Relaxed surfaces of Sc4SbSe2 (Cmcm)

Miller indices refer to the conventional cell with roughly a = 3.9 Å, b = 12.6 Å, c = 12.8 Å. A slab's termination, or an adsorbate's site, needn't be the most stable one. Unless it was free, the lattice is the bulk crystal's, which may come from another functional.

A (130) slab (6 Sb, 24 Sc and 12 Se atoms), relaxed in RPBE with the first 14 atoms held:
42
Lattice="8.6891 0 0 0 12.879 0 0 0 22.4681" pbc="T T F"
Sb 5.634 9.659 10.339
Sc 8.564 9.659 10.371
Sc 3.093 8.044 10.671
Sc 3.093 11.274 10.671
Se 0.513 7.188 10.966
Se 0.513 12.131 10.966
Sc 6.593 0 11.234
Sc 6.593 6.439 11.234
Se 3.983 0.748 11.502
Se 3.983 5.691 11.502
Sc 1.403 1.605 11.797
Sc 1.403 4.835 11.797
Sc 4.621 3.22 12.097
Sb 7.551 3.22 12.129
Sb 8.226 9.659 7.33
Se 3.121 7.118 7.846
Sc 2.374 9.659 7.846
Se 3.121 12.201 7.846
Sc 5.726 8.066 7.979
Sc 5.726 11.252 7.979
Se 6.637 0.828 8.372
Se 6.637 5.611 8.372
Sc 0.567 0.085 8.528
Sc 0.567 6.355 8.528
Sc 4.071 1.564 9.019
Sb 1.526 3.22 8.992
Sc 4.071 4.876 9.019
Sc 7.23 3.22 9.303
Sc 5.955 9.659 13.165
Sc 0.425 8.003 13.449
Sc 0.425 11.315 13.449
Sb 2.97 9.659 13.476
Sc 3.929 6.524 13.94
Sc 3.929 12.794 13.94
Se 6.548 7.268 14.097
Se 6.548 12.051 14.097
Sc 7.459 1.627 14.489
Sc 7.459 4.813 14.489
Se 1.375 0.678 14.622
Sc 2.122 3.22 14.622
Se 1.375 5.761 14.622
Sb 4.959 3.22 15.138

A (130) slab with N added as an adsorbate (1 N, 6 Sb, 24 Sc and 12 Se atoms), relaxed in RPBE with the first 24 atoms held:
43
Lattice="8.6891 0 0 0 12.879 0 0 0 22.4681" pbc="T T F"
Sb 8.226 9.659 6.08
Se 3.121 7.118 6.596
Sc 2.374 9.659 6.596
Se 3.121 12.201 6.596
Sc 5.726 8.066 6.729
Sc 5.726 11.252 6.729
Se 6.637 0.828 7.122
Se 6.637 5.611 7.122
Sc 0.567 0.085 7.278
Sc 0.567 6.355 7.278
Sb 1.526 3.22 7.742
Sc 4.071 1.564 7.769
Sc 4.071 4.876 7.769
Sc 7.23 3.22 8.053
Sb 5.634 9.659 9.089
Sc 8.564 9.659 9.121
Sc 3.093 8.044 9.421
Sc 3.093 11.274 9.421
Se 0.513 7.188 9.716
Se 0.513 12.131 9.716
Sc 6.593 0 9.984
Sc 6.593 6.439 9.984
Se 3.983 0.748 10.252
Se 3.983 5.691 10.252
Sc 1.46 1.626 10.528
Sc 1.46 4.813 10.528
Sb 7.603 3.22 10.81
Sc 4.657 3.22 10.928
N 8.207 9.659 11.534
Sc 6.213 9.659 11.888
Sc 0.472 8.016 12.154
Sb 3.055 9.659 12.196
Sc 0.472 11.303 12.154
Sc 3.941 6.508 12.687
Sc 3.941 12.81 12.687
Se 6.536 7.227 12.944
Se 6.536 12.092 12.944
Sc 7.521 1.657 13.195
Sc 7.521 4.782 13.195
Se 1.417 0.689 13.422
Sc 2.184 3.22 13.379
Se 1.417 5.75 13.422
Sb 5.021 3.22 13.922

A (130) slab (6 Sb, 24 Sc and 12 Se atoms), relaxed in RPBE with the first 24 atoms held:
42
Lattice="8.6891 0 0 0 12.879 0 0 0 22.4681" pbc="T T F"
Sb 8.226 9.659 6.08
Se 3.121 7.118 6.596
Sc 2.374 9.659 6.596
Se 3.121 12.201 6.596
Sc 5.726 8.066 6.729
Sc 5.726 11.252 6.729
Se 6.637 0.828 7.122
Se 6.637 5.611 7.122
Sc 0.567 0.085 7.278
Sc 0.567 6.355 7.278
Sb 1.526 3.22 7.742
Sc 4.071 1.564 7.769
Sc 4.071 4.876 7.769
Sc 7.23 3.22 8.053
Sb 5.634 9.659 9.089
Sc 8.564 9.659 9.121
Sc 3.093 8.044 9.421
Sc 3.093 11.274 9.421
Se 0.513 7.188 9.716
Se 0.513 12.131 9.716
Sc 6.593 0 9.984
Sc 6.593 6.439 9.984
Se 3.983 0.748 10.252
Se 3.983 5.691 10.252
Sc 1.441 1.611 10.524
Sc 1.441 4.828 10.524
Sb 7.593 3.22 10.816
Sc 4.641 3.22 10.94
Sc 5.962 9.659 11.915
Sc 0.431 8.003 12.196
Sb 2.976 9.659 12.224
Sc 0.431 11.316 12.196
Sc 3.936 6.527 12.692
Sc 3.936 12.791 12.692
Se 6.556 7.267 12.846
Se 6.556 12.052 12.846
Sc 7.472 1.633 13.195
Sc 7.472 4.806 13.195
Se 1.383 0.682 13.363
Sc 2.139 3.22 13.37
Se 1.383 5.757 13.363
Sb 4.981 3.22 13.925

A (130) slab (6 Sb, 24 Sc and 12 Se atoms), relaxed in r2SCAN:
42
Lattice="8.5934 0 0 0 12.6902 0 0 0 22.3909" pbc="T T F"
Sb 8.143 9.518 7.348
Se 3.103 7.025 7.902
Sc 2.371 9.518 7.858
Se 3.103 12.01 7.902
Sc 5.652 7.979 8.05
Sc 5.652 11.057 8.05
Se 6.573 0.783 8.383
Se 6.573 5.562 8.383
Sc 0.56 0.012 8.498
Sc 0.56 6.333 8.498
Sb 1.536 3.173 8.909
Sc 4.043 1.548 8.993
Sc 4.043 4.797 8.993
Sc 7.195 3.173 9.168
Sc 8.46 9.518 10.28
Sb 5.546 9.518 10.452
Sc 3.01 7.934 10.696
Sc 3.01 11.101 10.696
Se 0.494 7.066 10.948
Se 0.494 11.969 10.948
Sc 6.545 0 11.195
Sc 6.545 6.345 11.195
Se 4.002 0.721 11.443
Se 4.002 5.624 11.443
Sc 1.486 1.589 11.695
Sc 1.486 4.756 11.695
Sb 7.543 3.173 11.939
Sc 4.63 3.173 12.111
Sc 5.895 9.518 13.223
Sc 0.453 7.893 13.398
Sc 0.453 11.142 13.398
Sb 2.96 9.518 13.482
Sc 3.936 6.357 13.893
Sc 3.936 12.679 13.893
Se 6.517 7.128 14.008
Se 6.517 11.907 14.008
Sc 7.438 1.634 14.341
Sc 7.438 4.712 14.341
Se 1.393 0.68 14.489
Sc 2.125 3.173 14.533
Se 1.393 5.665 14.489
Sb 4.947 3.173 15.043

A (130) slab with O added as an adsorbate (1 O, 6 Sb, 24 Sc and 12 Se atoms), relaxed in r2SCAN with the first 24 atoms held:
43
Lattice="8.5934 0 0 0 12.6902 0 0 0 22.3909" pbc="T T F"
Sb 8.143 9.518 6.098
Sc 2.371 9.518 6.608
Se 3.103 7.025 6.652
Se 3.103 12.01 6.652
Sc 5.652 7.979 6.8
Sc 5.652 11.057 6.8
Se 6.573 0.783 7.133
Se 6.573 5.562 7.133
Sc 0.56 0.012 7.248
Sc 0.56 6.333 7.248
Sc 4.043 1.548 7.743
Sb 1.536 3.173 7.659
Sc 4.043 4.797 7.743
Sc 7.195 3.173 7.918
Sc 8.46 9.518 9.03
Sb 5.546 9.518 9.202
Sc 3.01 7.934 9.446
Sc 3.01 11.101 9.446
Se 0.494 7.066 9.698
Se 0.494 11.969 9.698
Sc 6.545 0 9.945
Sc 6.545 6.345 9.945
Se 4.002 0.721 10.193
Se 4.002 5.624 10.193
Sc 1.484 1.587 10.461
Sc 1.479 4.76 10.453
Sb 7.543 3.181 10.708
Sc 4.637 3.17 10.839
Sc 5.918 9.507 11.973
Sc 0.455 7.912 12.122
Sc 0.459 11.09 12.111
Sb 2.972 9.453 12.204
Sc 3.92 6.556 12.575
Sc 4.092 0.257 12.707
Se 6.534 7.113 12.793
Se 6.551 11.899 12.771
Se 1.488 0.563 13.201
Sc 7.496 1.667 13.17
Sc 7.497 4.646 13.19
Se 1.475 5.742 13.194
Sc 1.897 3.151 13.398
Sb 4.859 3.052 13.767
O 8.53 3.164 14.007

A (130) slab with O added as an adsorbate (1 O, 6 Sb, 24 Sc and 12 Se atoms), relaxed in r2SCAN with the first 24 atoms held:
43
Lattice="8.5934 0 0 0 12.6902 0 0 0 22.3909" pbc="T T F"
Sb 8.143 9.518 6.098
Sc 2.371 9.518 6.608
Se 3.103 7.025 6.652
Se 3.103 12.01 6.652
Sc 5.652 7.979 6.8
Sc 5.652 11.057 6.8
Se 6.573 0.783 7.133
Se 6.573 5.562 7.133
Sc 0.56 0.012 7.248
Sc 0.56 6.333 7.248
Sc 4.043 1.548 7.743
Sb 1.536 3.173 7.659
Sc 4.043 4.797 7.743
Sc 7.195 3.173 7.918
Sc 8.46 9.518 9.03
Sb 5.546 9.518 9.202
Sc 3.01 7.934 9.446
Sc 3.01 11.101 9.446
Se 0.494 7.066 9.698
Se 0.494 11.969 9.698
Sc 6.545 0 9.945
Sc 6.545 6.345 9.945
Se 4.002 0.721 10.193
Se 4.002 5.624 10.193
Sc 1.498 1.606 10.472
Sc 1.485 4.752 10.472
Sb 7.535 3.19 10.676
Sc 4.623 3.169 10.875
O 8.108 9.502 11.727
Sc 6.08 9.489 11.947
Sc 0.508 7.831 12.126
Sc 0.527 11.16 12.116
Sb 3.01 9.479 12.195
Sc 3.841 6.554 12.578
Sc 4.041 0.244 12.71
Se 6.465 7.049 12.835
Se 6.506 11.919 12.806
Sc 7.503 1.619 13.057
Sc 7.487 4.66 13.101
Se 1.448 0.681 13.311
Sc 2.205 3.166 13.308
Se 1.422 5.643 13.322
Sb 5.017 2.982 13.815

A (130) slab (6 Sb, 24 Sc and 12 Se atoms), relaxed in r2SCAN with the first 24 atoms held:
42
Lattice="8.5934 0 0 0 12.6902 0 0 0 22.3909" pbc="T T F"
Sb 8.143 9.518 6.098
Sc 2.371 9.518 6.608
Se 3.103 7.025 6.652
Se 3.103 12.01 6.652
Sc 5.652 7.979 6.8
Sc 5.652 11.057 6.8
Se 6.573 0.783 7.133
Se 6.573 5.562 7.133
Sc 0.56 0.012 7.248
Sc 0.56 6.333 7.248
Sc 4.043 1.548 7.743
Sb 1.536 3.173 7.659
Sc 4.043 4.797 7.743
Sc 7.195 3.173 7.918
Sc 8.46 9.518 9.03
Sb 5.546 9.518 9.202
Sc 3.01 7.934 9.446
Sc 3.01 11.101 9.446
Se 0.494 7.066 9.698
Se 0.494 11.969 9.698
Sc 6.545 0 9.945
Sc 6.545 6.345 9.945
Se 4.002 0.721 10.193
Se 4.002 5.624 10.193
Sc 1.493 1.596 10.447
Sc 1.485 4.759 10.444
Sb 7.544 3.183 10.689
Sc 4.63 3.169 10.867
Sc 5.883 9.504 11.972
Sc 0.421 7.877 12.149
Sc 0.45 11.131 12.141
Sb 2.936 9.468 12.215
Sc 3.841 6.555 12.584
Sc 4.035 0.202 12.705
Se 6.528 11.888 12.749
Se 6.481 7.103 12.77
Sc 7.465 1.606 13.078
Sc 7.428 4.686 13.108
Se 1.42 0.672 13.224
Se 1.38 5.655 13.232
Sc 2.143 3.168 13.285
Sb 4.968 2.99 13.81

A (130) slab with O added as an adsorbate (1 O, 6 Sb, 24 Sc and 12 Se atoms), relaxed in RPBE with the first 22 atoms held:
43
Lattice="8.6891 0 0 0 12.879 0 0 0 22.4681" pbc="T T F"
Sb 8.226 9.659 6.08
Se 3.121 7.118 6.596
Sc 2.374 9.659 6.596
Se 3.121 12.201 6.596
Sc 5.726 8.066 6.729
Sc 5.726 11.252 6.729
Se 6.637 0.828 7.122
Se 6.637 5.611 7.122
Sc 0.567 0.085 7.278
Sc 0.567 6.355 7.278
Sb 1.526 3.22 7.742
Sc 4.071 1.564 7.769
Sc 4.071 4.876 7.769
Sc 7.23 3.22 8.053
Sb 5.634 9.659 9.089
Sc 8.564 9.659 9.121
Sc 3.093 8.044 9.421
Sc 3.093 11.274 9.421
Se 0.513 7.188 9.716
Se 0.513 12.131 9.716
Sc 6.593 0 9.984
Sc 6.593 6.439 9.984
Se 4.028 0.745 10.242
Se 4.028 5.694 10.242
Sc 1.475 1.599 10.534
Sc 1.475 4.841 10.534
Sb 7.618 3.22 10.832
Sc 4.659 3.22 10.93
Sc 6.026 9.659 11.919
Sc 0.477 8.041 12.165
Sb 3.037 9.659 12.213
Sc 0.477 11.277 12.165
Sc 4.027 6.517 12.674
Sc 4.027 12.801 12.674
Se 6.624 7.259 12.873
Se 6.624 12.06 12.873
Se 1.497 0.574 13.322
Sc 7.56 1.708 13.307
Sc 7.56 4.732 13.307
Se 1.497 5.865 13.322
Sc 1.904 3.22 13.477
Sb 4.889 3.22 13.887
O 8.614 3.22 14.124

A (130) slab with O added as an adsorbate (1 O, 6 Sb, 24 Sc and 12 Se atoms), relaxed in RPBE with the first 22 atoms held:
43
Lattice="8.6891 0 0 0 12.879 0 0 0 22.4681" pbc="T T F"
Sb 8.226 9.659 6.08
Se 3.121 7.118 6.596
Sc 2.374 9.659 6.596
Se 3.121 12.201 6.596
Sc 5.726 8.066 6.729
Sc 5.726 11.252 6.729
Se 6.637 0.828 7.122
Se 6.637 5.611 7.122
Sc 0.567 0.085 7.278
Sc 0.567 6.355 7.278
Sb 1.526 3.22 7.742
Sc 4.071 1.564 7.769
Sc 4.071 4.876 7.769
Sc 7.23 3.22 8.053
Sb 5.634 9.659 9.089
Sc 8.564 9.659 9.121
Sc 3.093 8.044 9.421
Sc 3.093 11.274 9.421
Se 0.513 7.188 9.716
Se 0.513 12.131 9.716
Sc 6.593 0 9.984
Sc 6.593 6.439 9.984
Se 4.034 0.717 10.269
Se 4.034 5.722 10.269
Sc 1.449 1.623 10.503
Sc 1.449 4.816 10.503
Sb 7.562 3.22 10.818
Sc 4.585 3.22 10.997
O 2.447 3.22 11.439
Sc 6.018 9.659 11.911
Sc 0.46 8.005 12.191
Sb 3.009 9.659 12.225
Sc 0.46 11.313 12.191
Sc 3.941 6.726 12.668
Sc 3.941 12.593 12.668
Se 6.591 7.258 12.841
Se 6.591 12.06 12.841
Sc 7.528 1.637 13.211
Sc 7.528 4.802 13.211
Se 1.437 0.654 13.405
Sc 2.206 3.22 13.413
Se 1.437 5.786 13.405
Sb 5.049 3.22 13.99

A (130) slab (6 Sb, 24 Sc and 12 Se atoms), relaxed in RPBE with the first 22 atoms held:
42
Lattice="8.6891 0 0 0 12.879 0 0 0 22.4681" pbc="T T F"
Sb 8.226 9.659 6.08
Se 3.121 7.118 6.596
Sc 2.374 9.659 6.596
Se 3.121 12.201 6.596
Sc 5.726 8.066 6.729
Sc 5.726 11.252 6.729
Se 6.637 0.828 7.122
Se 6.637 5.611 7.122
Sc 0.567 0.085 7.278
Sc 0.567 6.355 7.278
Sb 1.526 3.22 7.742
Sc 4.071 1.564 7.769
Sc 4.071 4.876 7.769
Sc 7.23 3.22 8.053
Sb 5.634 9.659 9.089
Sc 8.564 9.659 9.121
Sc 3.093 8.044 9.421
Sc 3.093 11.274 9.421
Se 0.513 7.188 9.716
Se 0.513 12.131 9.716
Sc 6.593 0 9.984
Sc 6.593 6.439 9.984
Se 4.031 0.74 10.241
Se 4.031 5.699 10.241
Sc 1.487 1.605 10.517
Sc 1.487 4.835 10.517
Sb 7.625 3.22 10.815
Sc 4.665 3.22 10.942
Sc 5.973 9.659 11.915
Sc 0.448 8.001 12.194
Sb 2.986 9.659 12.227
Sc 0.448 11.318 12.194
Sc 3.951 6.543 12.677
Sc 3.951 12.775 12.677
Se 6.574 7.27 12.85
Se 6.574 12.049 12.85
Sc 7.495 1.633 13.195
Sc 7.495 4.806 13.195
Se 1.407 0.684 13.355
Sc 2.176 3.22 13.367
Se 1.407 5.756 13.355
Sb 5.017 3.22 13.934

A (023) slab (12 Sb, 48 Sc and 24 Se atoms), relaxed in r2SCAN with the first 30 atoms held:
84
Lattice="7.8081 0 0 1.952 22.7379 0 0 0 25.4299" pbc="T T F"
Sc 1.952 1.677 10.96
Sc 5.856 1.677 10.96
Sc 3.904 4.986 11.282
Sc 7.808 4.986 11.282
Sc 1.952 7.978 11.375
Sc 5.856 7.978 11.375
Sc 1.952 11.982 12.148
Sc 5.856 11.982 12.148
Se 3.904 13.831 12.374
Se 7.808 13.831 12.374
Se 3.904 2.681 12.521
Se 7.808 2.681 12.521
Sb 3.904 9.748 12.565
Sb 7.808 9.748 12.565
Sc 1.952 15.655 12.715
Sc 5.856 15.655 12.715
Se 1.952 5.892 12.909
Se 5.856 5.892 12.909
Sb 3.904 21.563 12.865
Sb 7.808 21.563 12.865
Se 3.904 17.48 13.056
Se 7.808 17.48 13.056
Sc 1.952 19.329 13.282
Sc 5.856 19.329 13.282
Sc 3.904 0.595 14.055
Sc 7.808 0.595 14.055
Sc 1.952 3.587 14.148
Sc 5.856 3.587 14.148
Sc 3.904 6.896 14.47
Sc 7.808 6.896 14.47
Sc 1.915 0.024 7.854
Sc 5.891 0.028 7.854
Sc 3.905 2.721 7.964
Sc 7.808 2.692 7.956
Sc 1.953 18.738 8.238
Se 1.953 8.639 8.653
Se 5.856 8.639 8.653
Sc 3.905 6.824 8.818
Sc 7.807 6.825 8.82
Se 4.003 20.197 8.762
Se 7.711 20.199 8.761
Sb 1.948 4.526 9.105
Sb 5.86 4.527 9.105
Se 1.952 12.211 9.363
Se 5.856 12.202 9.368
Se 3.903 0.641 9.467
Se 7.808 0.643 9.517
Sb 5.856 16.14 9.634
Sb 1.952 16.241 9.605
Sc 3.902 10.29 9.7
Sc 7.811 10.29 9.7
Sc 3.912 14.053 9.804
Sc 7.801 14.053 9.804
Sc 4.034 18.137 10.536
Sc 7.679 18.138 10.536
Sc 1.952 21.029 10.548
Sc 5.857 21.057 10.578
Sc 1.952 10.281 14.882
Sc 5.856 10.254 14.852
Sc 4.033 13.173 14.894
Sc 7.678 13.174 14.894
Sc 3.911 17.258 15.626
Sc 7.8 17.258 15.626
Sc 3.901 21.021 15.729
Sc 7.81 21.02 15.73
Sb 1.952 15.07 15.825
Sb 5.856 15.17 15.796
Se 1.952 7.929 15.912
Se 5.857 7.932 15.963
Se 1.952 19.099 16.067
Se 5.856 19.108 16.062
Sb 3.9 4.046 16.325
Sb 7.812 4.047 16.325
Sc 1.953 1.747 16.61
Sc 5.855 1.749 16.612
Se 4.001 11.112 16.669
Se 7.709 11.114 16.668
Se 1.951 22.671 16.777
Se 5.857 22.672 16.777
Sc 1.951 12.572 17.192
Sc 1.952 5.88 17.474
Sc 5.856 5.852 17.466
Sc 3.869 8.545 17.576
Sc 7.845 8.549 17.576

A (135) slab (12 Sb, 48 Sc and 24 Se atoms), relaxed in r2SCAN with the first 35 atoms held:
84
Lattice="8.5934 0 0 -3.8843 19.1084 0 0 0 28.3047" pbc="T T F"
Se 5.238 10.275 11.688
Se -0.083 2.766 11.839
Sc 0.198 13.327 12.073
Sc 2.462 3.549 12.272
Sc 2.66 10.564 12.415
Sc 2.859 17.579 12.558
Sc 5.123 7.801 12.757
Se -3.189 18.362 12.991
Se 0.083 10.853 13.143
Sb 4.979 4.849 13.248
Sc -0.723 4.83 13.265
Sc -0.612 19.05 13.364
Sb -2.318 14.143 13.479
Sc 3.384 14.161 13.463
Se 2.577 8.139 13.585
Se 5.85 0.63 13.736
Sc 6.131 11.191 13.971
Sc -0.198 1.413 14.17
Sc 0 8.428 14.313
Sc 0.198 15.443 14.455
Sc 2.462 5.665 14.654
Se 2.744 16.226 14.889
Se 6.016 8.716 15.04
Sb 2.318 2.713 15.146
Sc 5.209 2.694 15.162
Sc -3.272 16.914 15.261
Sc 0.723 12.025 15.36
Sb 3.614 12.007 15.377
Se -0.083 6.003 15.483
Se -0.695 17.602 15.634
Sc 3.471 9.055 15.868
Sc 1.85 18.385 16.067
Sc 5.933 6.292 16.21
Sc -2.462 13.307 16.353
Sc -0.198 3.529 16.552
Se -0.434 16.844 7.502
Sb 1.189 1.542 7.781
Sc 6.984 1.362 8.084
Sc -2.837 17.594 8.337
Se 6.075 3.678 8.82
Sc 3.564 2.654 8.936
Se 5.151 15.013 9.099
Sc -0.817 14.913 9.249
Sc 0.097 3.815 9.487
Sc 0.136 18.343 9.601
Se 2.561 4.944 9.747
Se -0.785 12.285 9.678
Sb 3.156 18.273 9.79
Sc 2.79 15.368 10.327
Sc 5.11 5.497 10.48
Sc 0.882 0.646 10.635
Sc 5.45 12.935 10.917
Sc -0.888 9.979 10.952
Sc 6.073 1.847 11.13
Se 2.719 12.871 11.106
Se 3.427 1.327 11.156
Sb -0.991 7.046 11.21
Sc 1.857 6.737 11.537
Sc -2.711 16.261 11.468
Sb 0.271 16.308 11.648
Se 0.097 14.132 16.699
Sb 8.245 0.537 16.955
Sc 2.601 0.613 17.104
Se 3.43 6.666 17.145
Sc -1.685 10.043 17.086
Sc 2.599 14.88 17.381
Sc 0.874 7.103 17.544
Se 5.227 15.503 17.472
Sc 3.288 4.032 17.613
Se 5.96 3.957 17.572
Sb 1.141 10.009 17.641
Sc -0.788 16.236 17.999
Sc 3.573 11.533 18.194
Sc 5.654 1.404 18.274
Sc 0.175 12.615 18.796
Se 6.171 11.822 18.881
Sc 4.862 17.615 18.929
Sb 1.871 17.437 18.984
Se 3.248 2.011 19.385
Sc 5.337 14.162 19.684
Se 2.618 13.424 19.821
Sc -0.564 18.601 20.024
Sc 0.702 15.243 20.509
Sb -1.974 16.369 20.989

A (001) slab (4 Sb, 16 Sc and 8 Se atoms), relaxed in r2SCAN:
28
Lattice="3.9041 0 0 0 12.5781 0 0 0 27.5902" pbc="T T F"
Se 1.952 10.505 7.82
Se 0 4.013 8.036
Sc 0 12.395 8.163
Sc 1.952 2.598 9.053
Sc 0 9.175 9.11
Sc 0 5.226 10.383
Sc 1.952 11.58 10.454
Sb 1.952 7.488 10.714
Sb 0 1.185 10.893
Sc 1.952 2.891 12.281
Sc 0 9.138 12.254
Se 0 4.614 12.966
Se 1.952 10.877 12.994
Sc 1.952 6.33 13.73
Sc 0 12.537 13.86
Se 1.952 1.676 14.625
Se 0 7.991 14.597
Sc 0 3.398 15.31
Sc 1.952 9.729 15.336
Sb 1.952 5.104 16.697
Sb 0 11.38 16.877
Sc 0 7.288 17.136
Sc 1.952 1.063 17.207
Sc 0 3.691 18.538
Sc 1.952 9.692 18.48
Sc 1.952 6.472 19.427
Se 1.952 2.276 19.554
Se 0 8.362 19.77

A (023) slab (6 Sb, 24 Sc and 12 Se atoms), relaxed in r2SCAN with the first 16 atoms held:
42
Lattice="3.9041 0 0 1.952 22.7379 0 0 0 25.1083" pbc="T T F"
Sc 1.952 21.107 10.638
Sc 1.952 1.677 10.96
Sc 3.904 4.986 11.282
Sc 1.952 7.978 11.375
Sc 1.952 11.982 12.148
Se 3.904 13.831 12.374
Se 3.904 2.681 12.521
Sb 3.904 9.748 12.565
Sc 1.952 15.655 12.715
Se 1.952 5.892 12.909
Sb 3.904 21.563 12.865
Se 3.904 17.48 13.056
Sc 1.952 19.329 13.282
Sc 3.904 0.595 14.055
Sc 1.952 3.587 14.148
Sc 3.904 6.896 14.47
Sc 1.952 0.134 7.815
Sc 3.904 2.757 7.952
Sc 1.952 18.659 8.184
Se 1.952 8.649 8.653
Sc 3.904 6.838 8.813
Se 3.904 20.333 8.773
Sb 1.952 4.562 9.104
Se 1.952 12.203 9.362
Se 3.904 0.682 9.483
Sb 1.952 16.175 9.626
Sc 3.904 10.29 9.697
Sc 3.904 14.028 9.802
Sc 3.904 18.164 10.546
Sc 1.952 10.32 14.885
Sc 3.904 13.198 14.964
Sc 3.904 17.221 15.622
Sb 1.952 15.124 15.744
Sc 3.904 21.015 15.73
Se 1.952 7.957 15.917
Se 1.952 19.098 16.053
Sb 3.904 4.066 16.319
Sc 1.952 1.753 16.608
Se 3.904 11.097 16.592
Se 1.952 22.676 16.774
Sc 1.952 5.893 17.457
Sc 3.904 8.609 17.542

A (134) slab (10 Sb, 40 Sc and 20 Se atoms), relaxed in r2SCAN with the first 26 atoms held:
70
Lattice="8.5934 0 0 2.0485 17.078 0 0 0 26.3552" pbc="T T F"
Se 5.85 1.616 11.348
Sc 8.395 2.442 11.692
Sc 2.462 6.722 11.701
Se 6.016 9.798 11.745
Sb 3.614 13.105 11.715
Sc 9.317 13.121 11.696
Sb 2.318 3.843 12.518
Sc 5.209 3.826 12.536
Se 8.51 7.15 12.487
Sc 3.471 10.226 12.531
Sc 6.131 14.505 12.54
Se 8.676 15.331 12.884
Sc 5.933 7.518 13.178
Sc 2.66 16.057 13.178
Se 5.238 16.782 13.471
Sc 5.735 0.53 13.815
Sc 8.395 4.81 13.824
Sc 6.656 11.209 13.819
Sb 9.547 11.193 13.838
Se 3.356 7.885 13.869
Sb 8.251 1.931 14.641
Se 5.85 5.238 14.61
Sc 2.549 1.914 14.659
Sc 9.404 8.314 14.654
Sc 3.471 12.593 14.663
Se 6.016 13.419 15.007
Sb 9.202 17.047 7.449
Se 2.838 13.347 7.525
Sc 6.401 16.898 7.761
Se 3.457 2.208 8.24
Sc 9.041 14.082 8.347
Sc 0.945 1.197 8.465
Sc 6.07 2.402 8.902
Se 8.537 3.547 9.02
Sc 2.663 11.533 9.425
Se 8.549 11.648 9.44
Sc 3.435 14.981 9.492
Sc 2.492 4.198 9.687
Sc 4.819 8.746 9.748
Sb 6.44 14.906 9.701
Se 2.332 8.98 10.215
Sb 5.001 5.868 10.307
Sc 6.009 12.003 10.314
Sc 8.875 16.469 10.386
Sc 3.427 0.644 10.725
Sc 7.837 5.437 10.666
Se 0.782 0.126 10.826
Sc 8.707 9.773 11.433
Sc 3.159 5.263 14.922
Se 2.491 14.909 15.529
Sc 8.438 14.392 15.63
Sc 4.029 9.598 15.689
Sc 5.857 3.033 16.041
Sb 6.865 9.167 16.048
Sc 5.039 15.645 15.969
Se 0.94 6.056 16.14
Sc 7.046 6.29 16.607
Sb 5.425 0.13 16.654
Sc 9.373 10.837 16.668
Sc 8.43 0.054 16.863
Se 3.317 3.388 16.915
Sc 0.609 3.502 16.93
Se 3.329 11.489 17.336
Sc 5.795 12.633 17.454
Sc 2.327 13.838 17.89
Sc 2.824 0.954 18.008
Se 8.409 12.827 18.115
Sc 7.513 15.216 18.594
Se 0.435 1.689 18.83
Sb 4.713 15.067 18.907

A (134) slab (16 Sb, 64 Sc and 32 Se atoms), relaxed in r2SCAN with the first 28 atoms held:
112
Lattice="8.5934 0 0 2.0485 17.078 0 0 0 32.7245" pbc="T T F"
Sb 8.251 1.931 14.641
Se 5.85 5.238 14.61
Sc 2.549 1.914 14.659
Sc 9.404 8.314 14.654
Sc 3.471 12.593 14.663
Se 6.016 13.419 15.007
Sc 3.272 5.606 15.301
Sc 8.593 14.145 15.301
Se 2.577 14.87 15.594
Sc 5.735 2.898 15.947
Sc 3.996 9.297 15.942
Sc 5.123 15.696 15.938
Se 9.288 5.973 15.992
Sb 6.887 9.281 15.961
Se 3.189 3.326 16.733
Sb 5.591 0.019 16.764
Sc 8.482 0.002 16.782
Sc 6.743 6.402 16.777
Sc 9.404 10.681 16.786
Se 3.356 11.507 17.13
Sc 0.612 3.694 17.424
Sc 5.933 12.233 17.424
Se 8.51 12.958 17.717
Sc 3.074 0.986 18.07
Se 6.628 4.061 18.115
Sc 1.335 7.385 18.066
Sb 4.226 7.369 18.084
Sc 2.462 13.784 18.061
Se 2.828 13.344 7.525
Sb 9.168 17.056 7.485
Sc 6.383 16.872 7.807
Se 3.429 2.175 8.259
Sc 9.015 14.071 8.309
Sc 0.92 1.171 8.512
Sc 6.023 2.438 8.991
Se 8.515 3.542 9.001
Se 8.426 11.584 9.295
Sc 2.561 11.565 9.444
Sc 3.435 14.963 9.504
Sc 4.752 8.724 9.69
Sb 6.454 14.861 9.744
Sc 2.444 4.114 9.781
Sb 4.934 5.809 10.063
Se 2.249 8.96 10.107
Sc 5.951 11.973 10.378
Sc 8.858 16.464 10.407
Sc 7.783 5.457 10.614
Sc 3.433 0.612 10.73
Se 0.771 0.075 10.858
Se 5.859 1.606 11.448
Sc 8.672 9.819 11.419
Sc 9.132 13.048 11.54
Sc 8.437 2.438 11.627
Sc 2.433 6.746 11.634
Se 5.95 9.696 11.727
Sb 3.535 13.161 11.779
Sc 5.292 3.966 12.38
Se 8.468 7.21 12.417
Sc 3.337 10.238 12.374
Sc 6.106 14.476 12.587
Sb 2.366 3.964 12.657
Se 8.691 15.281 12.872
Sc 2.722 15.849 13.128
Se 5.254 16.812 13.412
Sc 6.034 7.689 13.498
Sc 5.768 0.485 13.83
Sc 8.384 4.829 13.813
Se 3.348 7.899 13.823
Sc 6.636 11.202 13.756
Sb 9.554 11.237 13.881
Sb 4.972 15.141 18.844
Se 0.536 1.4 18.902
Sc 4.093 4.47 18.912
Sc 6.71 8.815 18.895
Sc 7.89 15.175 18.968
Sc 6.443 1.61 19.226
Se 9.272 9.565 19.313
Sc 3.211 10.528 19.596
Se 5.835 11.097 19.853
Sb 1.518 5.335 20.068
Sc 8.42 11.902 20.138
Se 4.01 2.09 20.308
Sc 7.185 5.333 20.344
Sc 2.596 16.139 20.35
Sb 2.398 13.216 20.946
Se 8.576 16.681 20.998
Sc 1.452 2.553 21.091
Sc 4.041 6.862 21.097
Sc 5.394 13.33 21.184
Se 6.619 7.693 21.276
Sc 5.855 16.559 21.305
Se 3.113 9.224 21.867
Sc 9.045 8.687 21.995
Sc 4.694 3.842 22.111
Sc 5.668 9.913 22.317
Sc 8.576 14.404 22.347
Se 1.635 0.339 22.617
Sb 7.543 3.491 22.662
Sc 1.44 5.185 22.943
Sc 7.726 0.575 23.034
Sb 8.073 11.516 22.98
Sc 2.498 11.415 23.221
Sc 3.372 14.812 23.28
Se 6.1 14.794 23.429
Se 3.963 5.757 23.724
Sc 6.454 6.861 23.733
Sc 2.964 8.129 24.212
Sc 5.511 12.307 24.416
Se 9.049 7.124 24.465
Sc 8.144 9.505 24.917
Sb 5.358 9.322 25.239
Se 3.105 13.034 25.199
